Relaxed point defects in Sc6Ti21C26 (Fm-3m)

Each is one defect in a periodic cell, named by the atoms that it adds and removes. Nearby atoms may have rearranged, and its site needn't be the most stable one. Unless it was free, the lattice is the bulk crystal's, which may come from another functional.

One interstitial H atom (C26HSc6Ti21), relaxed in r2SCAN with the lattice free:
54
Lattice="6.5888 0 -6.5888 -6.5888 -6.5888 0 0 6.5888 -6.5888" pbc="T T T"
Ti 2.207 2.201 -10.984
Ti 4.387 4.381 -10.984
Sc 0.002 -0.004 -10.91
Ti 0.002 -2.191 -8.787
Ti -2.184 -0.004 -8.787
Ti 2.189 -0.004 -8.787
Ti 0.002 2.183 -8.787
C 2.197 2.191 -8.794
Ti 4.387 2.201 -8.804
Ti 2.207 4.381 -8.804
C 4.397 4.391 -8.794
C 0.002 -0.004 -8.737
Sc 0.002 -4.314 -6.6
Ti -2.184 -2.191 -6.6
Ti 2.189 -2.191 -6.6
C 0.002 -2.141 -6.6
Sc -4.308 -0.004 -6.6
C -2.135 -0.004 -6.6
Ti 0.002 -0.004 -6.6
C 2.14 -0.004 -6.6
Sc 4.313 -0.004 -6.6
C 0.002 2.134 -6.6
Ti -2.184 2.183 -6.6
Ti 2.189 2.183 -6.6
C 4.35 2.237 -6.6
Sc 0.002 4.307 -6.6
C 2.243 4.344 -6.6
C 0.002 -0.004 -4.462
Ti -2.202 -4.388 -4.395
C 0.002 -4.352 -4.359
Ti -4.382 -2.208 -4.395
C -2.192 -2.198 -4.405
Ti 0.002 -2.191 -4.413
C 2.197 -2.198 -4.405
C -4.346 -0.004 -4.359
Ti -2.184 -0.004 -4.413
Ti 2.189 -0.004 -4.413
C 4.35 -0.004 -4.359
C -2.192 2.191 -4.405
Ti 0.002 2.183 -4.413
C 2.197 2.191 -4.405
C 0.002 4.344 -4.359
C 0.002 -2.244 -2.252
C -2.238 -0.004 -2.252
Sc 0.002 -0.004 -2.289
C 2.243 -0.004 -2.252
C 0.002 2.237 -2.252
Ti -4.382 -4.388 -2.215
C -2.192 -4.398 -2.205
C -4.392 -2.198 -2.205
Ti -2.202 -2.208 -2.215
C -4.346 -4.352 -0.011
C -2.238 -2.244 -0.011
H 0.002 -0.004 -0.011
